Relaxed surfaces of SrMg5 (P63/mmc)

Miller indices refer to the conventional cell with roughly a = 10.4 Å, c = 10.8 Å. A slab's termination, or an adsorbate's site, needn't be the most stable one. Unless it was free, the lattice is the bulk crystal's, which may come from another functional.

A (0001) slab (30 Mg and 6 Sr atoms), relaxed in RPBE with the first 15 atoms held:
36
Lattice="10.5912 0 0 -5.2956 9.1723 0 0 0 24.4977" pbc="T T F"
Mg 0 0 10.414
Mg 5.296 0 10.414
Mg 5.296 3.057 10.434
Mg -2.648 4.586 10.414
Mg 2.648 4.586 10.414
Mg 0 6.115 10.393
Mg 2.603 1.503 11.37
Mg 7.988 1.503 11.37
Mg 5.296 6.166 11.37
Mg 5.296 1.259 13.127
Sr 0 3.46 13.127
Mg 3.738 3.956 13.127
Mg 6.853 3.956 13.127
Sr -2.299 7.442 13.127
Sr 2.299 7.442 13.127
Mg -1.565 5.211 7.593
Mg 1.565 5.211 7.593
Mg 0 7.922 7.593
Sr 2.968 1.713 7.846
Sr 7.624 1.713 7.846
Sr 5.296 5.745 7.846
Mg 0 3.055 9.487
Mg -2.649 7.645 9.487
Mg 2.649 7.645 9.487
Mg 0 0 14.365
Mg 2.655 1.533 14.976
Mg 7.937 1.533 14.976
Mg 5.296 6.107 14.976
Mg 5.296 3.057 15.798
Mg -2.606 4.61 15.903
Mg 2.606 4.61 15.903
Mg 0 9.125 15.903
Mg 0 6.115 15.981
Mg 0 2.759 16.412
Mg -2.906 7.793 16.412
Mg 2.906 7.793 16.412

A (0001) slab with H added as an adsorbate (1 H, 30 Mg and 6 Sr atoms), relaxed in RPBE with the first 21 atoms held:
37
Lattice="10.5912 0 0 -5.2956 9.1723 0 0 0 24.4977" pbc="T T F"
Mg 0 2.759 6.836
Mg -2.906 7.793 6.836
Mg 2.906 7.793 6.836
Mg -2.606 4.61 7.345
Mg 2.606 4.61 7.345
Mg 0 6.115 7.267
Mg 0 9.125 7.345
Mg 5.296 3.057 7.449
Mg 2.655 1.533 8.271
Mg 7.937 1.533 8.271
Mg 5.296 6.107 8.271
Mg 0 0 8.882
Mg 5.296 1.259 10.12
Sr 0 3.46 10.12
Mg 3.738 3.956 10.12
Mg 6.853 3.956 10.12
Sr -2.299 7.442 10.12
Sr 2.299 7.442 10.12
Mg 2.603 1.503 11.877
Mg 7.988 1.503 11.877
Mg 5.296 6.166 11.877
Mg 0 0 12.599
Mg 5.296 3.059 12.698
Mg 5.296 0 12.871
Mg -2.647 4.587 12.871
Mg 2.647 4.587 12.871
Mg 0 6.115 12.877
Mg 0 3.005 13.772
Mg -2.693 7.671 13.773
Mg 2.693 7.671 13.773
Sr 3.243 1.874 15.502
Sr 7.348 1.874 15.502
Sr 5.296 5.431 15.5
Mg -1.544 5.225 15.635
Mg 1.544 5.225 15.635
Mg 0 7.9 15.636
H 5.296 3.062 16.258

A (0001) slab with H added as an adsorbate (1 H, 30 Mg and 6 Sr atoms), relaxed in RPBE with the first 21 atoms held:
37
Lattice="10.5912 0 0 -5.2956 9.1723 0 0 0 24.4977" pbc="T T F"
Mg 0 2.759 6.836
Mg -2.906 7.793 6.836
Mg 2.906 7.793 6.836
Mg -2.606 4.61 7.345
Mg 2.606 4.61 7.345
Mg 0 6.115 7.267
Mg 0 9.125 7.345
Mg 5.296 3.057 7.449
Mg 2.655 1.533 8.271
Mg 7.937 1.533 8.271
Mg 5.296 6.107 8.271
Mg 0 0 8.882
Mg 5.296 1.259 10.12
Sr 0 3.46 10.12
Mg 3.738 3.956 10.12
Mg 6.853 3.956 10.12
Sr -2.299 7.442 10.12
Sr 2.299 7.442 10.12
Mg 2.603 1.503 11.877
Mg 7.988 1.503 11.877
Mg 5.296 6.166 11.877
Mg 5.304 3.062 12.803
Mg -2.617 4.604 12.798
Mg 0.007 0.005 12.851
Mg 5.296 0.002 12.902
Mg 2.649 4.586 12.901
Mg 0.007 6.119 12.864
Mg -0.01 3.058 13.745
Mg -2.654 7.635 13.745
Mg 2.665 7.654 13.826
Sr 2.942 1.699 15.414
Sr 7.559 1.888 15.446
Sr 5.413 5.602 15.446
Mg -1.573 5.208 15.664
Mg 1.564 5.209 15.715
Mg -0.002 7.923 15.716
H 7.439 4.294 16.449

A (0001) slab with O added as an adsorbate (30 Mg, 1 O and 6 Sr atoms), relaxed in RPBE with the first 21 atoms held:
37
Lattice="10.5912 0 0 -5.2956 9.1723 0 0 0 24.4977" pbc="T T F"
Mg 0 2.759 6.836
Mg -2.906 7.793 6.836
Mg 2.906 7.793 6.836
Mg -2.606 4.61 7.345
Mg 2.606 4.61 7.345
Mg 0 6.115 7.267
Mg 0 9.125 7.345
Mg 5.296 3.057 7.449
Mg 2.655 1.533 8.271
Mg 7.937 1.533 8.271
Mg 5.296 6.107 8.271
Mg 0 0 8.882
Mg 5.296 1.259 10.12
Sr 0 3.46 10.12
Mg 3.738 3.956 10.12
Mg 6.853 3.956 10.12
Sr -2.299 7.442 10.12
Sr 2.299 7.442 10.12
Mg 2.603 1.503 11.877
Mg 7.988 1.503 11.877
Mg 5.296 6.166 11.877
Mg -0.001 0 12.501
Mg -2.583 4.625 12.788
Mg 2.578 4.627 12.786
Mg -0.003 6.117 12.846
Mg -0.002 9.097 12.788
Mg 5.292 3.059 12.928
Mg -0.004 3.004 13.749
Mg -2.697 7.672 13.749
Mg 2.692 7.674 13.749
O 5.288 3.062 15.034
Sr 3.265 1.892 15.418
Sr 7.312 1.893 15.419
Sr 5.289 5.399 15.418
Mg -1.547 5.227 15.614
Mg 1.536 5.228 15.611
Mg -0.005 7.899 15.614

A (0001) slab with O added as an adsorbate (30 Mg, 1 O and 6 Sr atoms), relaxed in RPBE with the first 21 atoms held:
37
Lattice="10.5912 0 0 -5.2956 9.1723 0 0 0 24.4977" pbc="T T F"
Mg 0 2.759 6.836
Mg -2.906 7.793 6.836
Mg 2.906 7.793 6.836
Mg -2.606 4.61 7.345
Mg 2.606 4.61 7.345
Mg 0 6.115 7.267
Mg 0 9.125 7.345
Mg 5.296 3.057 7.449
Mg 2.655 1.533 8.271
Mg 7.937 1.533 8.271
Mg 5.296 6.107 8.271
Mg 0 0 8.882
Mg 5.296 1.259 10.12
Sr 0 3.46 10.12
Mg 3.738 3.956 10.12
Mg 6.853 3.956 10.12
Sr -2.299 7.442 10.12
Sr 2.299 7.442 10.12
Mg 2.603 1.503 11.877
Mg 7.988 1.503 11.877
Mg 5.296 6.166 11.877
Mg 5.296 9.156 12.64
Mg 5.296 3.061 12.755
Mg 0 9.107 12.762
Mg 2.655 4.57 12.914
Mg 7.936 4.57 12.914
Mg 0 6.099 12.898
Mg -2.674 7.647 13.706
Mg 2.674 7.647 13.706
Mg 0 3.011 13.817
Sr 5.296 5.841 15.404
Sr 3.282 1.63 15.567
Sr 7.31 1.63 15.567
Mg -1.574 5.235 15.704
Mg 1.574 5.235 15.704
Mg 0 7.963 15.736
O 5.296 0.698 16.177

A (0001) slab (30 Mg and 6 Sr atoms), relaxed in RPBE with the first 21 atoms held:
36
Lattice="10.5912 0 0 -5.2956 9.1723 0 0 0 24.4977" pbc="T T F"
Mg 0 2.759 6.836
Mg -2.906 7.793 6.836
Mg 2.906 7.793 6.836
Mg -2.606 4.61 7.345
Mg 2.606 4.61 7.345
Mg 0 6.115 7.267
Mg 0 9.125 7.345
Mg 5.296 3.057 7.449
Mg 2.655 1.533 8.271
Mg 7.937 1.533 8.271
Mg 5.296 6.107 8.271
Mg 0 0 8.882
Mg 5.296 1.259 10.12
Sr 0 3.46 10.12
Mg 3.738 3.956 10.12
Mg 6.853 3.956 10.12
Sr -2.299 7.442 10.12
Sr 2.299 7.442 10.12
Mg 2.603 1.503 11.877
Mg 7.988 1.503 11.877
Mg 5.296 6.166 11.877
Mg 5.296 3.057 12.815
Mg 0 0 12.905
Mg -2.644 4.588 12.875
Mg 2.644 4.588 12.875
Mg 0 6.115 12.854
Mg 0 9.168 12.875
Mg 0 3.06 13.756
Mg -2.646 7.642 13.756
Mg 2.645 7.642 13.756
Sr 2.986 1.724 15.42
Sr 7.606 1.723 15.42
Sr 5.295 5.725 15.42
Mg -1.556 5.216 15.68
Mg 1.556 5.216 15.68
Mg 0 7.912 15.68

A (10-11) slab (60 Mg and 12 Sr atoms), relaxed in RPBE with the first 38 atoms held:
72
Lattice="10.5912 0 0 5.2956 14.2108 0 0 0 28.914" pbc="T T F"
Mg 3.738 3.664 10.795
Mg 6.853 3.664 10.795
Mg 5.296 0.896 11.349
Mg 7.988 12.675 11.262
Mg 13.195 12.675 11.262
Mg 5.296 6.302 11.846
Mg 10.591 7.081 12.438
Sr 7.595 9.247 12.597
Sr 13.587 9.247 12.597
Mg 2.648 5.331 13.027
Mg 7.943 5.331 13.027
Mg 5.296 12.436 13.027
Mg 10.591 12.436 13.027
Sr 2.299 1.414 13.457
Sr 8.292 1.414 13.457
Mg 5.296 3.58 13.616
Mg 10.591 4.359 14.208
Mg 10.591 9.765 14.706
Mg 7.988 12.197 14.793
Mg 13.195 12.197 14.793
Mg 9.034 6.997 15.26
Mg 12.148 6.997 15.26
Mg 5.296 10.478 15.376
Sr 5.296 6.676 15.639
Mg 5.296 13.696 15.741
Mg 2.692 4.072 16
Mg 7.899 4.072 16
Mg 5.296 2.371 16.53
Mg 10.591 2.371 16.53
Mg 7.943 9.476 16.53
Mg 13.239 9.476 16.53
Mg 2.692 0.669 17.061
Mg 7.899 0.669 17.061
Mg 10.591 5.256 17.32
Sr 10.591 12.276 17.421
Mg 10.591 8.474 17.685
Mg 6.853 11.955 17.801
Mg 14.33 11.955 17.801
Mg 10.591 1.661 7.876
Mg 2.435 3.957 8.01
Mg 8.156 3.957 8.01
Mg 6.872 12.849 8.18
Mg 14.31 12.849 8.18
Mg 5.296 2.352 8.296
Mg 5.296 5.421 8.59
Sr 10.591 12.727 8.629
Mg 7.973 10.033 9.148
Mg 13.209 10.033 9.148
Mg 2.704 1.141 9.474
Mg 7.887 1.141 9.474
Mg 5.296 8.318 9.531
Mg 2.525 6.703 9.984
Mg 8.067 6.703 9.984
Mg 5.296 11.189 10.273
Mg 10.591 0.14 10.639
Sr 10.591 3.902 10.622
Mg 10.591 9.809 10.822
Mg 2.741 6.712 18.265
Mg 7.85 6.712 18.265
Mg 5.296 9.062 18.41
Mg 5.296 4.736 18.583
Mg 10.591 0.368 18.895
Mg 5.296 1.266 19.42
Sr 2.183 3.287 19.602
Sr 8.408 3.287 19.602
Mg 10.591 6.553 20.102
Mg 7.973 13.692 20.079
Mg 13.21 13.692 20.079
Sr 8.378 9.745 20.355
Sr 12.804 9.745 20.355
Mg 5.296 11.841 20.461
Mg 10.591 12.62 21.092

A (10-11) slab with H added as an adsorbate (1 H, 60 Mg and 12 Sr atoms), relaxed in RPBE with the first 57 atoms held:
73
Lattice="10.5912 0 0 5.2956 14.2108 0 0 0 28.914" pbc="T T F"
Mg 10.591 1.661 6.626
Mg 2.435 3.957 6.76
Mg 8.156 3.957 6.76
Mg 6.872 12.849 6.93
Mg 14.31 12.849 6.93
Mg 5.296 2.352 7.046
Mg 5.296 5.421 7.34
Sr 10.591 12.727 7.379
Mg 7.973 10.033 7.898
Mg 13.209 10.033 7.898
Mg 2.704 1.141 8.224
Mg 7.887 1.141 8.224
Mg 5.296 8.318 8.281
Mg 2.525 6.703 8.734
Mg 8.067 6.703 8.734
Mg 5.296 11.189 9.023
Mg 10.591 0.14 9.389
Sr 10.591 3.902 9.372
Mg 3.738 3.664 9.545
Mg 6.853 3.664 9.545
Mg 10.591 9.809 9.572
Mg 7.988 12.675 10.012
Mg 13.195 12.675 10.012
Mg 5.296 0.896 10.099
Mg 5.296 6.302 10.596
Mg 10.591 7.081 11.188
Sr 7.595 9.247 11.347
Sr 13.587 9.247 11.347
Mg 2.648 5.331 11.777
Mg 7.943 5.331 11.777
Mg 5.296 12.436 11.777
Mg 10.591 12.436 11.777
Sr 2.299 1.414 12.207
Sr 8.292 1.414 12.207
Mg 5.296 3.58 12.366
Mg 10.591 4.359 12.958
Mg 10.591 9.765 13.456
Mg 7.988 12.197 13.543
Mg 13.195 12.197 13.543
Mg 9.034 6.997 14.01
Mg 12.148 6.997 14.01
Mg 5.296 10.478 14.126
Sr 5.296 6.676 14.389
Mg 5.296 13.696 14.491
Mg 2.692 4.072 14.75
Mg 7.899 4.072 14.75
Mg 5.296 2.371 15.28
Mg 10.591 2.371 15.28
Mg 7.943 9.476 15.28
Mg 13.239 9.476 15.28
Mg 2.692 0.669 15.811
Mg 7.899 0.669 15.811
Mg 10.591 5.256 16.07
Sr 10.591 12.276 16.171
Mg 10.591 8.474 16.435
Mg 6.853 11.955 16.551
Mg 14.33 11.955 16.551
Mg 2.74 6.714 17.022
Mg 7.852 6.714 17.023
Mg 5.295 9.063 17.199
Mg 5.296 4.739 17.343
Mg 10.591 0.359 17.653
Mg 5.296 1.289 18.173
Sr 2.178 3.298 18.362
Sr 8.414 3.297 18.362
Mg 7.959 13.693 18.835
Mg 13.223 13.692 18.834
Mg 10.593 6.62 18.892
Sr 8.512 9.695 19.142
Sr 12.67 9.695 19.142
Mg 5.295 11.78 19.207
Mg 10.592 12.689 19.829
H 10.59 8.337 19.909

A (10-11) slab with H added as an adsorbate (1 H, 60 Mg and 12 Sr atoms), relaxed in RPBE with the first 57 atoms held:
73
Lattice="10.5912 0 0 5.2956 14.2108 0 0 0 28.914" pbc="T T F"
Mg 10.591 1.661 6.626
Mg 2.435 3.957 6.76
Mg 8.156 3.957 6.76
Mg 6.872 12.849 6.93
Mg 14.31 12.849 6.93
Mg 5.296 2.352 7.046
Mg 5.296 5.421 7.34
Sr 10.591 12.727 7.379
Mg 7.973 10.033 7.898
Mg 13.209 10.033 7.898
Mg 2.704 1.141 8.224
Mg 7.887 1.141 8.224
Mg 5.296 8.318 8.281
Mg 2.525 6.703 8.734
Mg 8.067 6.703 8.734
Mg 5.296 11.189 9.023
Mg 10.591 0.14 9.389
Sr 10.591 3.902 9.372
Mg 3.738 3.664 9.545
Mg 6.853 3.664 9.545
Mg 10.591 9.809 9.572
Mg 7.988 12.675 10.012
Mg 13.195 12.675 10.012
Mg 5.296 0.896 10.099
Mg 5.296 6.302 10.596
Mg 10.591 7.081 11.188
Sr 7.595 9.247 11.347
Sr 13.587 9.247 11.347
Mg 2.648 5.331 11.777
Mg 7.943 5.331 11.777
Mg 5.296 12.436 11.777
Mg 10.591 12.436 11.777
Sr 2.299 1.414 12.207
Sr 8.292 1.414 12.207
Mg 5.296 3.58 12.366
Mg 10.591 4.359 12.958
Mg 10.591 9.765 13.456
Mg 7.988 12.197 13.543
Mg 13.195 12.197 13.543
Mg 9.034 6.997 14.01
Mg 12.148 6.997 14.01
Mg 5.296 10.478 14.126
Sr 5.296 6.676 14.389
Mg 5.296 13.696 14.491
Mg 2.692 4.072 14.75
Mg 7.899 4.072 14.75
Mg 5.296 2.371 15.28
Mg 10.591 2.371 15.28
Mg 7.943 9.476 15.28
Mg 13.239 9.476 15.28
Mg 2.692 0.669 15.811
Mg 7.899 0.669 15.811
Mg 10.591 5.256 16.07
Sr 10.591 12.276 16.171
Mg 10.591 8.474 16.435
Mg 6.853 11.955 16.551
Mg 14.33 11.955 16.551
Mg 2.736 6.725 17.03
Mg 7.856 6.725 17.03
Mg 5.296 9.073 17.184
Mg 5.296 4.746 17.348
Mg 10.591 0.357 17.654
Mg 5.296 1.284 18.184
Sr 2.178 3.285 18.336
Sr 8.413 3.285 18.336
Mg 10.591 6.531 18.837
Mg 7.973 13.68 18.831
Mg 13.21 13.68 18.831
Sr 8.486 9.783 19.147
Sr 12.696 9.783 19.147
Mg 5.296 11.807 19.219
Mg 10.591 12.581 19.788
H 10.591 10.66 20.299

A (10-11) slab with O added as an adsorbate (60 Mg, 1 O and 12 Sr atoms), relaxed in RPBE with the first 57 atoms held:
73
Lattice="10.5912 0 0 5.2956 14.2108 0 0 0 28.914" pbc="T T F"
Mg 10.591 1.661 6.626
Mg 2.435 3.957 6.76
Mg 8.156 3.957 6.76
Mg 6.872 12.849 6.93
Mg 14.31 12.849 6.93
Mg 5.296 2.352 7.046
Mg 5.296 5.421 7.34
Sr 10.591 12.727 7.379
Mg 7.973 10.033 7.898
Mg 13.209 10.033 7.898
Mg 2.704 1.141 8.224
Mg 7.887 1.141 8.224
Mg 5.296 8.318 8.281
Mg 2.525 6.703 8.734
Mg 8.067 6.703 8.734
Mg 5.296 11.189 9.023
Mg 10.591 0.14 9.389
Sr 10.591 3.902 9.372
Mg 3.738 3.664 9.545
Mg 6.853 3.664 9.545
Mg 10.591 9.809 9.572
Mg 7.988 12.675 10.012
Mg 13.195 12.675 10.012
Mg 5.296 0.896 10.099
Mg 5.296 6.302 10.596
Mg 10.591 7.081 11.188
Sr 7.595 9.247 11.347
Sr 13.587 9.247 11.347
Mg 2.648 5.331 11.777
Mg 7.943 5.331 11.777
Mg 5.296 12.436 11.777
Mg 10.591 12.436 11.777
Sr 2.299 1.414 12.207
Sr 8.292 1.414 12.207
Mg 5.296 3.58 12.366
Mg 10.591 4.359 12.958
Mg 10.591 9.765 13.456
Mg 7.988 12.197 13.543
Mg 13.195 12.197 13.543
Mg 9.034 6.997 14.01
Mg 12.148 6.997 14.01
Mg 5.296 10.478 14.126
Sr 5.296 6.676 14.389
Mg 5.296 13.696 14.491
Mg 2.692 4.072 14.75
Mg 7.899 4.072 14.75
Mg 5.296 2.371 15.28
Mg 10.591 2.371 15.28
Mg 7.943 9.476 15.28
Mg 13.239 9.476 15.28
Mg 2.692 0.669 15.811
Mg 7.899 0.669 15.811
Mg 10.591 5.256 16.07
Sr 10.591 12.276 16.171
Mg 10.591 8.474 16.435
Mg 6.853 11.955 16.551
Mg 14.33 11.955 16.551
Mg 2.731 6.743 17.039
Mg 7.86 6.743 17.039
Mg 5.296 9.091 17.176
Mg 5.296 4.762 17.343
Mg 10.591 0.393 17.623
Mg 5.295 1.292 18.175
Sr 2.175 3.314 18.343
Sr 8.416 3.314 18.343
Mg 10.591 6.474 18.825
Mg 7.936 13.778 18.813
Mg 13.245 13.778 18.813
Sr 8.576 9.846 19.229
Sr 12.606 9.846 19.229
Mg 5.296 11.869 19.214
O 10.591 10.769 19.818
Mg 10.59 12.697 19.855

A (10-11) slab with O added as an adsorbate (60 Mg, 1 O and 12 Sr atoms), relaxed in RPBE with the first 57 atoms held:
73
Lattice="10.5912 0 0 5.2956 14.2108 0 0 0 28.914" pbc="T T F"
Mg 10.591 1.661 6.626
Mg 2.435 3.957 6.76
Mg 8.156 3.957 6.76
Mg 6.872 12.849 6.93
Mg 14.31 12.849 6.93
Mg 5.296 2.352 7.046
Mg 5.296 5.421 7.34
Sr 10.591 12.727 7.379
Mg 7.973 10.033 7.898
Mg 13.209 10.033 7.898
Mg 2.704 1.141 8.224
Mg 7.887 1.141 8.224
Mg 5.296 8.318 8.281
Mg 2.525 6.703 8.734
Mg 8.067 6.703 8.734
Mg 5.296 11.189 9.023
Mg 10.591 0.14 9.389
Sr 10.591 3.902 9.372
Mg 3.738 3.664 9.545
Mg 6.853 3.664 9.545
Mg 10.591 9.809 9.572
Mg 7.988 12.675 10.012
Mg 13.195 12.675 10.012
Mg 5.296 0.896 10.099
Mg 5.296 6.302 10.596
Mg 10.591 7.081 11.188
Sr 7.595 9.247 11.347
Sr 13.587 9.247 11.347
Mg 2.648 5.331 11.777
Mg 7.943 5.331 11.777
Mg 5.296 12.436 11.777
Mg 10.591 12.436 11.777
Sr 2.299 1.414 12.207
Sr 8.292 1.414 12.207
Mg 5.296 3.58 12.366
Mg 10.591 4.359 12.958
Mg 10.591 9.765 13.456
Mg 7.988 12.197 13.543
Mg 13.195 12.197 13.543
Mg 9.034 6.997 14.01
Mg 12.148 6.997 14.01
Mg 5.296 10.478 14.126
Sr 5.296 6.676 14.389
Mg 5.296 13.696 14.491
Mg 2.692 4.072 14.75
Mg 7.899 4.072 14.75
Mg 5.296 2.371 15.28
Mg 10.591 2.371 15.28
Mg 7.943 9.476 15.28
Mg 13.239 9.476 15.28
Mg 2.692 0.669 15.811
Mg 7.899 0.669 15.811
Mg 10.591 5.256 16.07
Sr 10.591 12.276 16.171
Mg 10.591 8.474 16.435
Mg 6.853 11.955 16.551
Mg 14.33 11.955 16.551
Mg 2.819 6.639 16.96
Mg 7.771 6.638 16.959
Mg 5.295 9.065 17.17
Mg 5.295 4.679 17.336
Mg 10.591 0.37 17.651
Mg 5.297 1.306 18.174
Sr 2.172 3.303 18.358
Sr 8.421 3.303 18.358
O 10.588 8.606 18.568
Mg 10.589 6.596 18.785
Mg 7.968 13.705 18.822
Mg 13.214 13.702 18.822
Sr 8.534 9.696 19.025
Sr 12.643 9.696 19.026
Mg 5.296 11.807 19.191
Mg 10.59 12.752 19.883
